Relaxed structures: Pm-3m Ca3SnO(110) on F-43m InP(110)

3 cells of Ca3SnO(110) on 4 of InP(110), with [1-11] along [1-10]; the film is strained by −0.1% and −0.1% in the plane and +0.1% along its normal. The learned potential PET-MAD placed the film on the substrate, for up to three pairs of terminations. DFT then relaxed up to 6 Å on each side of the interface, with the rest of the substrate held and the rest of the film rigid, and the same atoms of each slab alone.

The interface (63 Ca, 44 In, 21 O, 44 P and 21 Sn atoms), relaxed in r2SCAN+rVV10:
193
Lattice="8.3241 0 0 0 11.772 0 0 0 60.48" pbc="T T F"
P 2.079 4.235 7.286
P 6.241 4.235 7.286
P 2.079 10.121 7.286
P 6.241 10.121 7.286
In 4.16 5.468 7.947
In 8.322 5.468 7.947
In 4.16 11.354 7.947
In 8.322 11.354 7.947
In 2.084 2.93 9.507
In 6.246 2.93 9.507
In 2.084 8.816 9.507
In 6.246 8.816 9.507
P 0.002 1.466 9.607
P 4.164 1.466 9.607
P 0.002 7.352 9.607
P 4.164 7.352 9.607
P 2.082 4.383 11.641
P 6.244 4.383 11.641
P 2.082 10.269 11.641
P 6.244 10.269 11.641
In 0.002 5.865 11.701
In 4.164 5.865 11.701
In 0.002 11.752 11.701
In 4.164 11.752 11.701
P 0 1.472 13.747
P 4.162 1.472 13.747
In 2.081 2.943 13.747
In 6.243 2.943 13.747
P 0 7.358 13.747
P 4.162 7.358 13.747
In 2.081 8.829 13.747
In 6.243 8.829 13.747
In 0 0 15.828
In 4.162 0 15.828
P 2.081 4.415 15.828
P 6.243 4.415 15.828
In 0 5.886 15.828
In 4.162 5.886 15.828
P 2.081 10.3 15.828
P 6.243 10.3 15.828
P 0 1.472 17.909
P 4.162 1.472 17.909
In 2.081 2.943 17.909
In 6.243 2.943 17.909
P 0 7.358 17.909
P 4.162 7.358 17.909
In 2.081 8.829 17.909
In 6.243 8.829 17.909
In 0 0 19.99
In 4.162 0 19.99
P 2.081 4.415 19.99
P 6.243 4.415 19.99
In 0 5.886 19.99
In 4.162 5.886 19.99
P 2.081 10.3 19.99
P 6.243 10.3 19.99
P 0 1.472 22.071
P 4.162 1.472 22.071
In 2.081 2.943 22.071
In 6.243 2.943 22.071
P 0 7.358 22.071
P 4.162 7.358 22.071
In 2.081 8.829 22.071
In 6.243 8.829 22.071
P 6.237 4.392 24.144
In 0.018 5.815 24.075
P 6.266 10.376 24.084
In 4.117 11.745 24.063
P 2.073 4.352 24.218
In 4.133 5.856 24.187
P 2.054 10.266 24.206
In 0.042 0.092 24.276
In 6.215 8.686 25.965
P 4.072 1.607 26.068
P 8.297 7.264 26.111
In 6.252 2.948 26.245
P 4.158 7.233 26.329
In 2.06 8.705 26.26
P 0.03 1.472 26.543
In 2.051 3.15 26.512
In 4.098 11.326 27.388
P 6.13 10.007 28.077
P 6.125 4.2 28.413
In 7.946 6.089 28.368
P 2.088 10.144 28.453
In 8.13 11.452 28.592
P 2.129 4.719 28.691
In 4.516 6.202 28.798
Ca 0.039 2.815 29.447
Ca 1.783 7.469 29.906
Ca 4.766 10.733 30.313
Ca 4.875 2.838 30.752
Sn 7.392 0.457 31.393
Sn 1.894 4.348 31.426
Ca 7.291 6.178 31.412
Sn 4.501 7.916 31.507
Ca 1.731 10.254 31.488
O 3.338 0.073 31.635
O 0.574 8.178 31.645
O 6.087 4.298 31.772
Ca 2.05 1.428 32.901
Ca 7.368 9.119 32.985
Ca 7.426 3.248 33.138
Ca 4.634 5.155 33.173
Ca 1.826 7.195 33.233
Ca 4.641 11.289 33.345
Ca 7.598 0.274 34.826
O 0.593 2.266 34.829
Ca 4.716 8.111 34.848
O 6.104 10.104 34.827
Sn 4.731 2.267 34.92
Ca 1.933 4.204 34.943
O 3.299 6.153 34.916
Sn 7.495 6.173 34.89
Sn 1.95 10.1 34.869
Ca 1.965 1.258 36.553
Ca 7.515 3.22 36.553
Ca 4.74 5.182 36.553
Ca 1.965 7.144 36.553
Ca 7.515 9.106 36.553
Ca 4.74 11.068 36.553
O 3.353 0.277 38.256
Sn 7.515 0.277 38.256
Ca 4.74 2.239 38.256
Sn 1.965 4.201 38.256
O 6.127 4.201 38.256
Ca 7.515 6.163 38.256
O 0.578 8.125 38.256
Sn 4.74 8.125 38.256
Ca 1.965 10.087 38.256
Ca 1.965 1.258 39.959
Ca 7.515 3.22 39.959
Ca 4.74 5.182 39.959
Ca 1.965 7.144 39.959
Ca 7.515 9.106 39.959
Ca 4.74 11.068 39.959
Ca 7.515 0.277 41.661
O 0.578 2.239 41.661
Sn 4.74 2.239 41.661
Ca 1.965 4.201 41.661
O 3.353 6.163 41.661
Sn 7.515 6.163 41.661
Ca 4.74 8.125 41.661
Sn 1.965 10.087 41.661
O 6.127 10.087 41.661
Ca 1.965 1.258 43.364
Ca 7.515 3.22 43.364
Ca 4.74 5.182 43.364
Ca 1.965 7.144 43.364
Ca 7.515 9.106 43.364
Ca 4.74 11.068 43.364
O 3.353 0.277 45.067
Sn 7.515 0.277 45.067
Ca 4.74 2.239 45.067
Sn 1.965 4.201 45.067
O 6.127 4.201 45.067
Ca 7.515 6.163 45.067
O 0.578 8.125 45.067
Sn 4.74 8.125 45.067
Ca 1.965 10.087 45.067
Ca 1.965 1.258 46.769
Ca 7.515 3.22 46.769
Ca 4.74 5.182 46.769
Ca 1.965 7.144 46.769
Ca 7.515 9.106 46.769
Ca 4.74 11.068 46.769
O 0.58 2.238 48.429
Sn 4.71 2.258 48.441
O 3.355 6.162 48.429
Sn 7.484 6.182 48.441
Sn 1.935 10.106 48.441
O 6.13 10.086 48.429
Ca 7.546 0.257 48.459
Ca 1.997 4.181 48.459
Ca 4.771 8.105 48.459
Ca 7.455 3.264 50.023
Ca 1.905 7.188 50.023
Ca 4.68 11.112 50.023
Ca 1.905 1.303 50.358
Ca 4.68 5.227 50.358
Ca 7.455 9.151 50.358
Sn 7.466 0.312 51.802
Sn 1.917 4.236 51.802
Sn 4.692 8.16 51.802
O 3.519 0.156 51.851
Ca 4.671 2.288 51.897
O 6.294 4.08 51.851
Ca 7.446 6.212 51.897
O 0.745 8.004 51.851
Ca 1.896 10.136 51.897
Ca 7.799 3.016 53.205
Ca 2.25 6.94 53.205
Ca 5.024 10.864 53.205

The strained slab of Pm-3m Ca3SnO(110) alone (63 Ca, 21 O and 21 Sn atoms), relaxed in r2SCAN+rVV10:
105
Lattice="8.3241 0 0 0 11.772 0 0 0 38.4" pbc="T T F"
Ca 7.77 3.03 7.672
Ca 2.222 6.954 7.672
Ca 4.999 10.876 7.671
O 3.501 0.162 9.027
Ca 4.645 2.294 8.991
O 6.274 4.087 9.028
Ca 7.422 6.222 8.992
O 0.726 8.011 9.028
Ca 1.874 10.147 8.991
Sn 7.44 0.322 9.07
Sn 1.89 4.245 9.07
Sn 4.665 8.169 9.07
Ca 1.885 1.306 10.517
Ca 4.662 5.228 10.511
Ca 7.437 9.153 10.514
Ca 7.423 3.276 10.84
Ca 1.875 7.2 10.84
Ca 4.649 11.123 10.84
Ca 7.506 0.275 12.41
O 0.547 2.252 12.422
Sn 4.674 2.276 12.397
Ca 1.957 4.2 12.41
O 3.321 6.177 12.423
Sn 7.45 6.2 12.397
Ca 4.732 8.122 12.41
Sn 1.9 10.125 12.397
O 6.096 10.101 12.422
Ca 1.934 1.272 14.093
Ca 7.483 3.234 14.093
Ca 4.708 5.196 14.093
Ca 1.934 7.158 14.093
Ca 7.483 9.12 14.093
Ca 4.708 11.082 14.093
O 3.321 0.291 15.795
Sn 7.483 0.291 15.795
Ca 4.708 2.253 15.795
Sn 1.934 4.215 15.795
O 6.096 4.215 15.795
Ca 7.483 6.177 15.795
O 0.546 8.139 15.795
Sn 4.708 8.139 15.795
Ca 1.934 10.101 15.795
Ca 1.934 1.272 17.498
Ca 7.483 3.234 17.498
Ca 4.708 5.196 17.498
Ca 1.934 7.158 17.498
Ca 7.483 9.12 17.498
Ca 4.708 11.082 17.498
Ca 7.483 0.291 19.201
O 0.546 2.253 19.201
Sn 4.708 2.253 19.201
Ca 1.934 4.215 19.201
O 3.321 6.177 19.201
Sn 7.483 6.177 19.201
Ca 4.708 8.139 19.201
Sn 1.934 10.101 19.201
O 6.096 10.101 19.201
Ca 1.934 1.272 20.903
Ca 7.483 3.234 20.903
Ca 4.708 5.196 20.903
Ca 1.934 7.158 20.903
Ca 7.483 9.12 20.903
Ca 4.708 11.082 20.903
O 3.321 0.291 22.606
Sn 7.483 0.291 22.606
Ca 4.708 2.253 22.606
Sn 1.934 4.215 22.606
O 6.096 4.215 22.606
Ca 7.483 6.177 22.606
O 0.546 8.139 22.606
Sn 4.708 8.139 22.606
Ca 1.934 10.101 22.606
Ca 1.934 1.272 24.309
Ca 7.483 3.234 24.309
Ca 4.708 5.196 24.309
Ca 1.934 7.158 24.309
Ca 7.483 9.12 24.309
Ca 4.708 11.082 24.309
Ca 7.515 0.271 25.998
O 0.549 2.252 25.969
Sn 4.678 2.272 25.98
Ca 1.965 4.195 25.998
O 3.323 6.176 25.969
Sn 7.453 6.196 25.98
Ca 4.74 8.119 25.998
Sn 1.903 10.12 25.98
O 6.098 10.1 25.969
Ca 7.423 3.278 27.562
Ca 1.874 7.202 27.562
Ca 4.648 11.126 27.562
Ca 1.874 1.316 27.897
Ca 4.648 5.24 27.897
Ca 7.423 9.164 27.897
Sn 7.435 0.325 29.341
Sn 1.886 4.25 29.341
Sn 4.66 8.174 29.341
O 3.488 0.169 29.39
Ca 4.64 2.302 29.437
O 6.263 4.093 29.39
Ca 7.414 6.226 29.437
O 0.713 8.018 29.39
Ca 1.865 10.15 29.437
Ca 7.768 3.03 30.744
Ca 2.218 6.954 30.744
Ca 4.993 10.878 30.744
